Relaxed crystal structures

Sr2ZnGe2OS6 (P-421m), relaxed in r2SCAN:
{"group": "P-42_1m", "cell": {"a": 9.444, "c": 6.206}, "sites": [["Sr", "4e", 0.1584, 0.6584, 0.5], ["Zn", "2a", 0, 0, 0], ["Ge", "4e", 0.3735, 0.8735, 0.0768], ["O", "2c", 0, 0.5, 0.8046], ["S", "4e", 0.3659, 0.8659, 0.7305], ["S", "8f", 0.0626, 0.1759, 0.7569]]}

Ca2ZnGe2O7 (P-421m), relaxed in r2SCAN:
{"group": "P-42_1m", "cell": {"a": 7.958, "c": 5.156}, "sites": [["Ca", "4e", 0.1661, 0.6661, 0.4918], ["Zn", "2a", 0, 0, 0], ["Ge", "4e", 0.355, 0.855, 0.0568], ["O", "2c", 0, 0.5, 0.7983], ["O", "4e", 0.3604, 0.8604, 0.7234], ["O", "8f", 0.0863, 0.1732, 0.7747]]}

Sr2ZnGe2OSe6 (P-421m), relaxed in r2SCAN:
{"group": "P-42_1m", "cell": {"a": 9.852, "c": 6.458}, "sites": [["Sr", "4e", 0.1567, 0.6567, 0.4977], ["Zn", "2a", 0, 0, 0], ["Ge", "4e", 0.3782, 0.8782, 0.0818], ["O", "2c", 0, 0.5, 0.8046], ["Se", "4e", 0.3657, 0.8657, 0.7277], ["Se", "8f", 0.0601, 0.175, 0.7487]]}

Ba2ZnGe2S7 (P-421m), relaxed in r2SCAN:
{"group": "P-42_1m", "cell": {"a": 9.977, "c": 6.576}, "sites": [["Ba", "4e", 0.1605, 0.6605, 0.4849], ["Zn", "2a", 0, 0, 0], ["Ge", "4e", 0.3528, 0.8528, 0.0487], ["S", "2c", 0, 0.5, 0.8107], ["S", "4e", 0.3575, 0.8575, 0.7213], ["S", "8f", 0.0767, 0.1705, 0.7851]]}

Ba2ZnGe2OSe2S4 (P-421m), relaxed in r2SCAN:
{"group": "P-42_1m", "cell": {"a": 9.688, "c": 6.648}, "sites": [["Ba", "4e", 0.1613, 0.6613, 0.4985], ["Zn", "2a", 0, 0, 0], ["Ge", "4e", 0.3757, 0.8757, 0.0816], ["O", "2c", 0, 0.5, 0.8116], ["Se", "4e", 0.3643, 0.8643, 0.7393], ["S", "8f", 0.0609, 0.1783, 0.7732]]}

Ca2ZnGe2OS6 (P-421m), relaxed in r2SCAN:
{"group": "P-42_1m", "cell": {"a": 9.252, "c": 6.024}, "sites": [["Ca", "4e", 0.1559, 0.6559, 0.4997], ["Zn", "2a", 0, 0, 0], ["Ge", "4e", 0.372, 0.872, 0.0849], ["O", "2c", 0, 0.5, 0.7871], ["S", "4e", 0.3661, 0.8661, 0.7279], ["S", "8f", 0.063, 0.1728, 0.7414]]}

Sr2ZnGe2OSe4S2 (P-421m), relaxed in r2SCAN:
{"group": "P-42_1m", "cell": {"a": 9.806, "c": 6.307}, "sites": [["Sr", "4e", 0.1541, 0.6541, 0.4914], ["Zn", "2a", 0, 0, 0], ["Ge", "4e", 0.378, 0.878, 0.0725], ["O", "2c", 0, 0.5, 0.8104], ["S", "4e", 0.3684, 0.8684, 0.7311], ["Se", "8f", 0.0602, 0.1761, 0.748]]}
